Relaxed structures from a DFT study of an O vacancy near the interface of amorphous Al2O3 on amorphous InGa3Zn2O8

They can include metastable forms and reference structures, such as a clean host or a free molecule. Learned potentials proposed many of the starting structures, and made any amorphous part.

A reaction's end (Al52Ga30H2In10O157Zn20, charge +2), relaxed in r2SCAN:
271
Lattice="11 0 0 0 11 0 0 0 25.3497" pbc="T T T"
Ga 5.123 4.992 0.119
O 7.961 9.462 0.132
Ga 8.377 3.948 0.213
O 0.289 9.942 0.263
In 2.365 3.882 0.546
Zn 3.616 0.626 0.684
Zn 7.619 0.357 0.78
H 6.121 7.337 0.886
Ga 9.618 9.146 0.906
O 5.78 3.167 1.083
O 3.692 5.53 1.128
O 8.947 5.487 1.151
In 10.944 6.207 1.239
Ga 3.191 7.36 1.168
O 1.396 7.772 1.253
O 8.917 2.828 1.583
O 2.986 2.258 1.661
Zn 10.84 2.831 1.711
O 3.241 10.055 1.73
O 0.324 0.961 1.794
Zn 1.357 9.983 1.94
O 8.942 10.582 2.145
O 6.219 0.371 2.175
O 0.791 4.428 2.264
O 9.823 7.855 2.295
Ga 5.962 2.138 2.563
Zn 8.287 6.551 2.638
O 3.92 7.765 2.819
O 5.928 5.628 3.063
Ga 10.182 0.407 3.241
O 7.232 8.037 3.195
Zn 8.66 3.647 3.282
Ga 2.768 1.996 3.451
Ga 3.769 9.811 3.469
In 7.226 10.068 3.5
H 6.723 5.333 3.586
Ga 5.581 7.462 3.64
O 0.31 9.88 3.63
O 4.574 2.574 3.817
O 0.834 6.7 3.814
O 7.188 2.48 3.901
Zn 4.572 4.586 3.885
Ga 10.651 8.111 3.948
O 2.835 0.325 4.119
Ga 1.157 4.78 4.057
O 9.894 1.979 4.247
O 8.354 5.266 4.197
Zn 2.655 7.123 4.424
O 5.355 9.555 4.355
O 1.673 2.92 4.547
O 2.952 5.212 4.638
O 8.672 10.748 4.885
O 2.847 8.912 5.05
Ga 8.183 1.555 5.204
Zn 1.542 10.398 5.157
O 4.984 7.186 5.365
Ga 5.393 2.44 5.537
O 5.807 4.247 5.627
O 9.925 8.012 5.596
O 0.359 4.681 5.76
Zn 10.565 2.9 5.936
O 6.509 1.043 5.974
Ga 4.438 8.81 6.119
In 7.713 4.988 6.241
O 8.611 2.865 6.512
In 2.304 3.829 6.514
Zn 4.708 5.72 6.534
Zn 10.676 6.359 6.566
O 3.952 2.43 6.7
In 9.076 9.607 6.691
O 0.444 10.331 6.666
O 4.436 10.434 7.021
O 7.041 9.176 7.186
O 1.288 7.116 7.345
O 0.872 2.433 7.433
Ga 6.221 10.804 7.393
O 9.144 5.708 7.463
O 3.375 5.1 7.715
O 6.253 5.949 7.715
Ga 0.785 8.776 7.744
Zn 1.46 0.556 7.81
O 4.122 8.065 7.935
O 8.848 0.274 8.082
Ga 4.405 1.974 8.419
In 8.046 2.223 8.546
O 10.058 8.841 8.457
O 6.107 1.238 8.622
Zn 2.756 6.688 8.689
In 6.149 7.836 8.796
O 1.931 9.654 8.831
Ga 3.803 9.827 8.791
O 3.14 0.79 8.93
Ga 5.592 4.835 9.138
Ga 0.388 2.742 9.236
O 7.215 4.005 9.246
Zn 8.846 5.138 9.272
O 9.682 3.24 9.543
O 4.51 3.348 9.633
O 5.53 9.786 9.571
O 0.239 0.892 9.734
O 1.623 3.966 9.828
Ga 9.585 10.943 9.789
Ga 9.485 7.93 9.939
O 4.899 6.304 10.018
O 7.764 7.335 9.982
Zn 1.891 0.097 10.404
O 10.072 6.256 10.374
Zn 6.317 0.289 10.546
O 8.211 1.037 10.555
O 2.05 6.956 10.566
Ga 3.099 3.374 10.82
O 9.815 9.496 10.985
In 0.743 5.404 11.204
O 3.054 9.795 11.198
O 2.48 1.769 11.507
In 9.186 2.611 11.688
Zn 7.892 6.314 11.747
Ga 4.501 6.359 11.815
Ga 2.223 8.302 11.844
O 5.341 1.047 12.038
O 3.566 4.682 12.048
O 0.035 3.535 12.069
O 8.247 4.47 12.151
O 6.137 6.896 12.449
Zn 3.71 0.162 12.47
O 10.319 1.05 12.802
Ga 1.091 1.556 12.772
Ga 9.902 9.132 12.843
O 3.519 7.496 12.941
O 8.561 7.849 12.955
O 0.682 8.353 12.974
O 0.702 5.66 13.299
O 2.006 0.032 13.433
Ga 6.218 1.869 13.394
Ga 6.808 8.255 13.544
O 8.065 2.112 13.617
O 6.021 3.681 13.662
Al 0.197 4.072 13.845
Zn 4.133 4.108 13.77
Al 7.867 4.091 13.834
O 6.618 10.049 13.765
O 1.413 2.787 14.038
Al 0.766 7.09 14.267
O 9.762 10.031 14.44
Ga 9.489 0.945 14.576
O 9.581 4.024 14.593
O 7.548 5.603 14.8
Al 3.795 7.508 14.78
O 4.25 5.712 14.988
O 5.564 1.368 15.107
O 5.814 7.624 15.084
O 3.436 9.306 15.063
Al 2.065 10.47 15.084
O 2.154 6.832 15.269
O 10.4 7.292 15.327
Al 6.533 10.856 15.302
O 3.353 3.436 15.517
Al 5.922 5.795 15.61
Al 8.843 6.495 15.712
Al 1.555 2.506 15.809
O 8.124 0.378 15.909
O 10.613 1.901 15.881
O 0.886 4.299 15.873
Al 2.589 5.148 15.853
Al 10.015 9.001 15.944
O 2.372 0.934 16.016
O 0.761 9.651 16.01
O 8.328 8.217 16.065
Al 4.865 2.704 16.155
Al 9.918 3.576 16.372
O 5.892 4.133 16.474
O 5.812 9.823 16.512
Al 6.656 8.221 16.709
Al 4.146 9.363 16.697
O 8.211 2.887 16.943
O 9.106 5.199 16.936
O 4.165 7.659 17.029
O 6.782 6.378 17.168
Al 7.424 4.437 17.334
Al 8.102 1.227 17.463
O 4.426 1.946 17.65
O 2.701 5.309 17.605
Al 1.26 9.62 17.734
O 3.027 10.19 17.662
O 1.681 2.561 17.755
Al 2.806 1.018 17.885
Al 2.99 6.984 18.147
O 10.305 9.12 18.083
O 10.464 3.473 18.194
O 1.523 7.961 18.224
O 6.668 0.651 18.334
Al 1.34 4.327 18.347
O 6.982 8.564 18.432
O 9.486 0.815 18.493
Al 0.06 1.798 18.522
O 1.042 0.201 18.562
O 0.276 5.725 18.647
Al 9.601 5.056 18.936
Al 7.385 6.862 18.893
Al 10.888 7.446 18.949
O 7.64 4.768 19.068
O 9.129 6.869 19.081
Al 5.246 1.584 19.195
Al 6.52 10.089 19.322
Al 9.573 10.234 19.337
O 3.51 0.946 19.668
O 3.566 6.82 19.797
O 4.924 9.339 19.758
O 6.087 6.452 20.047
O 6.025 2.952 20.146
O 2.065 4.206 20.077
O 0.627 1.879 20.235
O 8.065 10.031 20.236
Al 1.157 0.125 20.443
Al 6.314 4.726 20.465
O 5.824 0.494 20.619
O 2.295 9.704 20.626
O 9.896 4.688 20.669
O 0.315 7.517 20.68
Al 5.044 7.801 20.683
O 10.594 10.315 20.742
Al 3.943 10.508 20.668
Al 3.06 5.499 20.826
Al 1.449 3.001 21.251
Al 6.649 1.848 21.468
O 4.519 4.716 21.501
Al 0.148 5.83 21.491
Al 1.875 8.113 21.546
O 6.4 8.399 21.781
O 1.891 6.21 21.929
Al 7.726 9.487 21.89
O 8.33 2.316 21.98
O 7.329 4.909 21.981
O 3.755 8.016 22
Al 9.001 4.165 22.129
O 1.167 0.389 22.247
O 2.837 2.445 22.301
O 0.511 3.917 22.39
O 4.049 10.866 22.495
Al 10.78 10.169 22.55
Al 4.248 3.428 22.674
O 9.257 9.051 22.684
O 9.939 6.023 22.774
O 7.203 0.008 22.857
O 5.71 2.454 22.865
Al 2.625 0.793 23.045
O 0.967 8.825 23.053
Al 8.535 1.254 23.421
Al 6.787 5.81 23.39
Al 9.424 7.485 23.514
Al 5.496 10.713 23.536
Al 4.303 7.858 23.627
O 10.084 0.476 23.83
O 9.333 3.793 23.942
O 5.176 6.33 23.951
O 7.75 7.131 24.024
Al 0.092 4.003 24.053
O 5.468 9.083 24.253
O 4.139 3.664 24.46
O 2.166 0.59 24.702
Al 5.883 2.45 24.729
O 6.787 4.515 24.674
O 7.625 1.825 24.832
O 2.961 7.99 24.753
Al 1.124 8.425 24.809
O 5.147 0.821 24.865
O 0.973 5.201 24.996
O 10.37 7.728 24.988
O 0.542 2.631 25.116
Al 6.799 8.232 25.069
Al 0.442 0.784 25.189

A reaction's end (Al52Ga30H2In10O157Zn20, charge +2), relaxed in r2SCAN:
271
Lattice="11 0 0 0 11 0 0 0 25.3497" pbc="T T T"
O 0.21 9.947 0.222
Ga 8.377 3.816 0.297
In 2.453 3.851 0.444
Zn 7.359 0.278 0.559
Zn 3.705 0.58 0.645
H 5.993 7.276 0.612
Ga 9.458 9.099 0.837
Ga 5.418 4.857 1.027
O 3.694 5.508 1.013
Ga 3.077 7.276 1.139
H 6.477 7.628 1.076
O 5.757 3.028 1.203
O 8.919 5.408 1.162
In 10.892 6.173 1.243
O 1.317 7.793 1.305
O 3.026 2.232 1.65
O 9.021 2.777 1.688
O 3.206 10.054 1.703
O 0.328 0.944 1.781
Zn 10.942 2.842 1.763
Zn 1.322 9.935 1.905
O 6.157 0.269 2.138
O 8.874 10.526 2.052
O 0.847 4.453 2.264
O 9.731 7.801 2.274
Ga 5.975 1.983 2.672
O 5.882 5.508 2.725
O 3.899 7.743 2.732
Zn 8.246 6.363 2.76
O 7.128 7.94 2.963
Ga 10.136 0.356 3.153
Ga 2.79 1.973 3.435
Zn 8.683 3.601 3.355
Ga 3.784 9.805 3.42
In 7.225 9.955 3.413
Ga 5.537 7.265 3.463
O 0.271 9.843 3.596
O 0.847 6.687 3.839
O 7.228 2.392 3.939
O 4.603 2.513 3.876
Ga 10.622 8.07 3.894
Zn 4.745 4.554 3.972
O 2.826 0.299 4.101
Ga 1.218 4.773 4.052
O 9.926 1.852 4.286
O 8.604 5.215 4.302
O 5.366 9.602 4.333
Zn 2.665 7.107 4.41
O 1.709 2.915 4.537
O 3.04 5.203 4.627
O 8.615 10.645 4.85
O 2.904 8.882 5.011
Zn 1.537 10.331 5.103
Ga 8.229 1.468 5.235
O 5.101 7.143 5.242
Ga 5.427 2.397 5.592
O 5.851 4.218 5.63
O 9.922 7.971 5.565
O 0.433 4.662 5.773
Zn 10.615 2.879 5.892
Ga 4.564 8.817 5.999
O 6.571 1.052 6.083
In 7.756 4.963 6.236
O 8.668 2.828 6.514
In 2.35 3.829 6.515
Zn 4.727 5.782 6.504
Zn 10.684 6.326 6.527
O 3.974 2.419 6.729
In 9.06 9.541 6.664
O 0.481 10.289 6.655
O 4.48 10.421 6.973
O 7.025 9.12 7.16
O 1.298 7.071 7.346
O 0.899 2.427 7.427
O 9.166 5.702 7.481
Ga 6.255 10.768 7.453
O 3.466 5.08 7.731
O 6.272 5.933 7.69
Ga 0.799 8.738 7.73
Zn 1.461 0.548 7.757
O 4.171 8.02 7.814
O 8.782 0.214 8.074
Ga 4.392 1.934 8.446
O 10.067 8.814 8.438
In 8.026 2.204 8.523
O 6.09 1.211 8.679
Zn 2.777 6.681 8.673
Ga 3.809 9.78 8.672
In 6.152 7.803 8.77
O 1.966 9.55 8.85
O 3.114 0.735 8.887
Ga 5.53 4.81 9.073
Ga 0.371 2.719 9.213
O 7.175 3.985 9.215
Zn 8.819 5.111 9.268
O 9.662 3.211 9.544
O 5.509 9.76 9.529
O 0.225 0.857 9.694
O 4.486 3.315 9.651
O 1.591 3.955 9.827
Ga 9.562 10.924 9.776
Ga 9.483 7.908 9.916
O 4.877 6.292 9.99
O 7.753 7.344 9.987
Zn 1.879 0.041 10.359
O 10.039 6.234 10.395
Zn 6.282 0.271 10.552
O 8.196 1.016 10.554
O 2.046 6.933 10.57
Ga 3.068 3.367 10.819
O 9.804 9.476 10.973
In 0.723 5.392 11.203
O 3.015 9.795 11.252
O 2.442 1.757 11.485
In 9.149 2.606 11.679
Zn 7.872 6.319 11.737
Ga 4.475 6.358 11.786
Ga 2.192 8.29 11.841
O 3.543 4.678 12.043
O 5.316 1.04 12.05
O 0.001 3.529 12.083
O 8.224 4.474 12.161
O 6.107 6.901 12.44
Zn 3.663 0.182 12.47
O 10.282 1.051 12.802
Ga 1.052 1.57 12.751
Ga 9.874 9.129 12.834
O 3.492 7.48 12.935
O 8.535 7.846 12.973
O 0.652 8.347 12.981
O 0.68 5.652 13.31
O 1.962 0.06 13.444
Ga 6.195 1.872 13.399
Ga 6.778 8.259 13.539
O 8.041 2.12 13.63
O 6.004 3.685 13.678
Zn 4.125 4.117 13.759
Al 7.837 4.107 13.843
O 6.611 10.056 13.775
Al 0.159 4.069 13.856
O 1.366 2.777 14.049
Al 0.738 7.087 14.271
O 9.733 10.034 14.437
Ga 9.461 0.95 14.573
O 9.545 4.043 14.623
O 7.517 5.62 14.823
Al 3.769 7.514 14.755
O 4.226 5.72 14.988
O 5.548 1.381 15.121
O 5.784 7.641 15.089
O 3.397 9.312 15.058
Al 2.032 10.487 15.078
O 2.131 6.84 15.279
O 10.378 7.298 15.343
Al 6.519 10.871 15.306
O 3.337 3.431 15.502
Al 5.89 5.82 15.629
Al 8.816 6.509 15.724
Al 1.53 2.504 15.814
Al 2.569 5.135 15.821
O 8.105 0.4 15.925
O 10.57 1.911 15.909
O 0.867 4.303 15.879
Al 9.992 9.015 15.934
O 2.36 0.936 16.034
O 0.735 9.673 16.02
O 8.309 8.228 16.094
Al 4.849 2.719 16.169
Al 9.862 3.58 16.391
O 5.859 4.161 16.495
O 5.786 9.841 16.509
Al 6.63 8.247 16.727
Al 4.12 9.383 16.677
O 8.165 2.918 17.022
O 9.049 5.218 16.972
O 4.141 7.686 17.047
O 6.715 6.418 17.21
Al 7.359 4.473 17.398
Al 8.081 1.239 17.485
O 2.676 5.294 17.572
O 4.433 1.98 17.684
Al 1.253 9.658 17.737
O 3.038 10.206 17.692
O 1.663 2.572 17.752
Al 2.818 1.043 17.899
Al 2.911 6.973 18.059
O 10.299 9.159 18.113
O 10.453 3.51 18.194
O 1.504 7.999 18.224
Al 1.288 4.344 18.303
O 6.659 0.659 18.363
O 9.467 0.831 18.516
Al 0.041 1.819 18.516
O 6.931 8.609 18.455
O 1.038 0.227 18.568
O 0.263 5.786 18.584
Al 9.591 5.136 18.896
Al 7.35 6.914 18.945
Al 10.86 7.497 18.934
O 7.542 4.904 19.127
O 9.104 6.932 19.055
Al 5.267 1.641 19.254
Al 6.526 10.133 19.386
Al 9.574 10.258 19.369
O 3.518 0.968 19.687
O 3.514 6.748 19.711
O 4.987 9.341 19.945
O 1.998 4.228 20.055
O 0.602 1.906 20.222
O 6.046 3.006 20.195
O 6.132 6.639 20.277
O 8.068 9.992 20.286
Al 1.154 0.165 20.44
Al 4.753 7.721 20.542
Al 6.29 4.79 20.59
O 9.903 4.806 20.617
O 2.286 9.727 20.618
O 5.86 0.54 20.656
O 0.273 7.564 20.674
Al 3.934 10.559 20.712
Al 3.001 5.471 20.814
O 10.579 10.387 20.785
Al 1.413 3.017 21.248
Al 6.775 1.885 21.547
O 4.487 4.78 21.517
Al 0.153 5.864 21.456
Al 1.799 8.178 21.558
O 8.45 2.603 21.877
O 1.874 6.261 21.894
O 3.727 8.045 21.982
Al 7.939 9.963 22.042
Al 9.026 4.333 22.102
O 7.305 4.987 22.096
O 1.206 0.46 22.231
O 2.831 2.512 22.268
O 0.479 3.948 22.379
O 4.02 10.939 22.491
Al 10.822 10.302 22.616
O 7.49 0.534 22.744
Al 4.257 3.462 22.698
O 6.489 9.245 22.673
O 9.954 6.012 22.763
O 9.337 9.174 22.764
O 5.776 2.6 22.855
Al 2.633 0.885 23.066
O 0.955 8.886 23.056
Al 8.732 1.74 23.463
Al 9.464 7.521 23.459
Al 5.46 10.613 23.488
Al 6.772 5.772 23.577
Al 4.123 7.951 23.677
O 10.152 0.67 23.837
O 5.406 6.795 23.862
O 7.842 7.11 23.943
O 9.343 3.698 23.96
Al 0.11 4.011 24.067
Al 6.667 8.399 24.304
O 4.146 3.522 24.473
O 5.044 9.213 24.561
O 2.191 0.596 24.711
Al 5.811 2.545 24.713
O 2.749 7.812 24.71
O 5.297 0.814 24.817
Al 1.028 8.43 24.826
O 7.633 2.035 24.897
O 6.689 4.615 24.943
O 0.966 5.219 24.997
O 10.331 7.708 24.977
O 0.609 2.658 25.128
Al 0.461 0.807 25.223
O 7.791 9.421 25.317

A reaction's end (Al52Ga30H2In10O157Zn20, charge +2), relaxed in r2SCAN:
271
Lattice="11 0 0 0 11 0 0 0 25.3497" pbc="T T T"
Ga 8.408 3.854 0.233
O 7.975 9.487 0.18
O 0.286 9.923 0.266
In 2.501 3.923 0.429
Zn 3.59 0.68 0.686
H 6.003 7.285 0.746
Zn 7.717 0.438 0.794
O 3.79 5.589 0.91
Ga 9.631 9.104 0.947
Ga 5.549 5.019 1.046
Ga 3.229 7.385 1.065
O 5.765 3.133 1.206
O 8.947 5.412 1.182
In 10.947 6.169 1.235
O 1.423 7.724 1.184
O 9.003 2.754 1.607
O 3.011 2.325 1.664
Zn 10.957 2.843 1.723
O 3.283 10.067 1.691
O 0.379 0.949 1.792
Zn 1.401 10.004 1.92
O 6.3 0.335 2.157
O 9.01 10.57 2.161
O 0.849 4.455 2.283
O 9.853 7.795 2.328
Ga 6.027 2.05 2.654
O 3.973 7.784 2.717
O 5.96 5.553 2.773
Zn 8.316 6.403 2.789
O 7.244 8.001 3.016
Ga 10.262 0.392 3.25
Zn 8.74 3.629 3.293
Ga 5.629 7.333 3.423
Ga 3.846 9.843 3.422
Ga 2.832 2.034 3.458
In 7.309 10.01 3.476
O 0.377 9.852 3.626
O 0.957 6.713 3.832
O 7.288 2.448 3.923
O 4.652 2.539 3.872
Ga 10.731 8.079 3.95
Zn 4.811 4.586 3.982
O 2.859 0.335 4.063
Ga 1.271 4.803 4.067
O 9.992 1.93 4.287
O 8.685 5.218 4.295
O 5.428 9.665 4.335
Zn 2.783 7.129 4.362
O 1.756 2.952 4.571
O 3.106 5.218 4.637
O 8.714 10.709 4.896
O 2.975 8.915 4.994
Zn 1.634 10.359 5.147
Ga 8.282 1.532 5.231
O 5.145 7.19 5.198
Ga 5.46 2.424 5.599
O 5.9 4.237 5.639
O 10.01 7.996 5.606
O 0.505 4.71 5.801
Zn 10.658 2.941 5.92
Ga 4.627 8.85 5.994
O 6.619 1.085 6.063
In 7.807 4.987 6.23
O 8.713 2.865 6.518
Zn 4.784 5.84 6.468
In 2.403 3.863 6.552
Zn 10.746 6.346 6.593
O 4.011 2.434 6.739
In 9.12 9.569 6.687
O 0.558 10.304 6.68
O 4.525 10.456 6.967
O 7.071 9.15 7.146
O 0.932 2.467 7.447
O 1.36 7.079 7.408
Ga 6.306 10.799 7.43
O 9.206 5.721 7.487
O 3.587 5.096 7.748
O 6.318 5.988 7.661
Zn 1.478 0.59 7.794
O 4.222 8.051 7.785
Ga 0.859 8.753 7.769
O 8.824 0.24 8.072
Ga 4.428 1.942 8.458
In 8.044 2.225 8.516
O 10.117 8.848 8.461
O 6.124 1.213 8.674
Zn 2.874 6.713 8.702
Ga 3.852 9.805 8.664
In 6.194 7.824 8.77
O 3.148 0.747 8.899
O 2.024 9.55 8.895
Ga 5.498 4.835 9.005
O 7.16 4.011 9.148
Ga 0.383 2.75 9.238
Zn 8.808 5.141 9.273
O 9.661 3.226 9.53
O 5.536 9.758 9.54
O 0.261 0.873 9.692
O 4.514 3.316 9.666
O 1.64 3.974 9.8
Ga 9.597 10.931 9.774
Ga 9.519 7.92 9.929
O 4.875 6.317 9.962
O 7.797 7.324 9.97
Zn 1.923 0.064 10.388
O 10.094 6.246 10.361
O 8.214 1.009 10.548
Zn 6.303 0.266 10.562
O 2.123 6.963 10.595
Ga 3.093 3.367 10.827
O 9.821 9.488 10.983
In 0.786 5.429 11.163
O 3.04 9.819 11.3
O 2.453 1.777 11.52
In 9.144 2.592 11.663
Zn 7.87 6.317 11.74
Ga 4.461 6.378 11.769
Ga 2.222 8.316 11.886
O 5.324 1.048 12.04
O 0.011 3.532 11.971
O 3.533 4.698 12.039
O 8.25 4.473 12.15
O 6.106 6.907 12.405
Zn 3.694 0.178 12.527
O 10.302 1.092 12.82
Ga 1.083 1.58 12.803
Ga 9.879 9.118 12.842
O 3.51 7.483 12.965
O 8.529 7.847 12.952
O 0.661 8.345 12.988
O 0.644 5.655 13.278
Ga 6.191 1.885 13.391
O 1.977 0.08 13.481
Ga 6.768 8.251 13.528
O 8.038 2.127 13.615
O 5.998 3.698 13.646
Al 0.077 4.065 13.689
Zn 4.116 4.146 13.763
Al 7.839 4.098 13.83
O 6.585 10.047 13.753
O 1.303 2.861 14.075
Al 0.731 7.071 14.269
O 9.738 10.033 14.431
Ga 9.464 0.948 14.581
O 9.569 4.037 14.599
O 7.525 5.609 14.793
Al 3.767 7.508 14.801
O 4.231 5.715 15.008
O 5.531 1.373 15.097
O 5.793 7.625 15.076
O 3.391 9.313 15.067
Al 2.024 10.483 15.115
O 2.12 6.803 15.265
O 10.367 7.289 15.329
Al 6.502 10.858 15.288
O 3.32 3.437 15.497
Al 5.902 5.795 15.613
Al 8.809 6.498 15.723
Al 1.491 2.514 15.842
O 8.092 0.378 15.9
O 10.571 1.901 15.898
Al 2.586 5.139 15.88
Al 9.983 9.003 15.939
O 2.333 0.954 16.03
O 0.719 9.659 16.032
O 0.891 4.286 16.128
O 8.299 8.22 16.074
Al 4.827 2.705 16.152
Al 9.892 3.578 16.391
O 5.865 4.129 16.467
O 5.779 9.83 16.502
Al 6.62 8.226 16.707
Al 4.11 9.385 16.698
O 8.171 2.882 16.944
O 9.058 5.193 16.939
O 4.133 7.678 17.01
O 6.74 6.381 17.173
Al 7.383 4.426 17.351
Al 8.069 1.222 17.46
O 2.729 5.323 17.624
O 4.395 1.956 17.652
O 2.983 10.204 17.661
O 1.636 2.525 17.803
Al 1.22 9.626 17.759
Al 2.772 1.029 17.907
Al 2.975 6.997 18.145
O 10.271 9.112 18.099
O 10.395 3.46 18.221
Al 1.273 4.345 18.218
O 1.503 7.966 18.239
O 6.631 0.651 18.328
O 6.934 8.563 18.433
O 9.439 0.8 18.503
O 0.988 0.193 18.597
Al 0.013 1.797 18.55
O 0.226 5.737 18.602
Al 9.566 5.062 18.937
Al 7.347 6.861 18.9
Al 10.848 7.444 18.937
O 7.588 4.786 19.083
O 9.088 6.873 19.08
Al 5.22 1.59 19.199
Al 6.476 10.098 19.318
Al 9.523 10.22 19.347
O 3.501 0.953 19.672
O 4.871 9.36 19.726
O 3.573 6.818 19.785
O 1.99 4.229 20.032
O 6.012 2.958 20.147
O 6.091 6.486 20.115
O 8.012 10.01 20.245
O 0.55 1.873 20.27
Al 1.071 0.13 20.475
Al 6.269 4.739 20.505
O 5.815 0.497 20.624
O 2.226 9.74 20.621
O 9.858 4.712 20.672
O 0.266 7.516 20.671
Al 4.991 7.828 20.662
Al 3.891 10.506 20.672
Al 3.011 5.489 20.781
O 10.517 10.311 20.772
Al 1.396 3.035 21.211
Al 6.657 1.852 21.455
O 4.462 4.685 21.47
Al 0.118 5.838 21.499
Al 1.807 8.135 21.528
O 6.263 8.508 21.838
O 1.872 6.23 21.907
O 3.667 8.123 21.927
Al 7.652 9.533 21.912
O 8.328 2.354 21.974
Al 8.977 4.204 22.139
O 7.27 4.895 22.063
O 2.774 2.418 22.242
O 1.091 0.369 22.287
O 0.489 3.955 22.383
O 4.016 10.883 22.514
Al 4.209 3.36 22.616
Al 10.702 10.169 22.579
O 9.173 9.063 22.714
O 5.704 2.444 22.842
O 9.874 6.038 22.767
O 7.193 0.083 22.875
Al 2.565 0.795 23.041
O 0.888 8.808 23.043
Al 8.511 1.34 23.446
Al 6.752 5.772 23.493
Al 9.365 7.492 23.529
Al 4.3 8.107 23.515
Al 5.486 10.848 23.553
O 5.08 6.441 23.662
O 10.022 0.495 23.879
O 9.327 3.797 23.944
H 4.431 5.767 23.931
O 7.67 7.159 24.04
Al 0.099 3.983 24.058
O 5.476 9.202 24.288
O 4.138 3.617 24.38
O 2.149 0.586 24.706
Al 5.759 2.593 24.74
O 2.974 8.072 24.674
Al 1.1 8.417 24.792
O 5.126 0.917 24.895
O 7.582 1.955 24.855
O 6.703 4.619 24.879
O 0.992 5.189 24.978
O 10.328 7.711 24.998
O 0.545 2.62 25.106
Al 6.789 8.313 25.089
Al 0.426 0.779 25.198
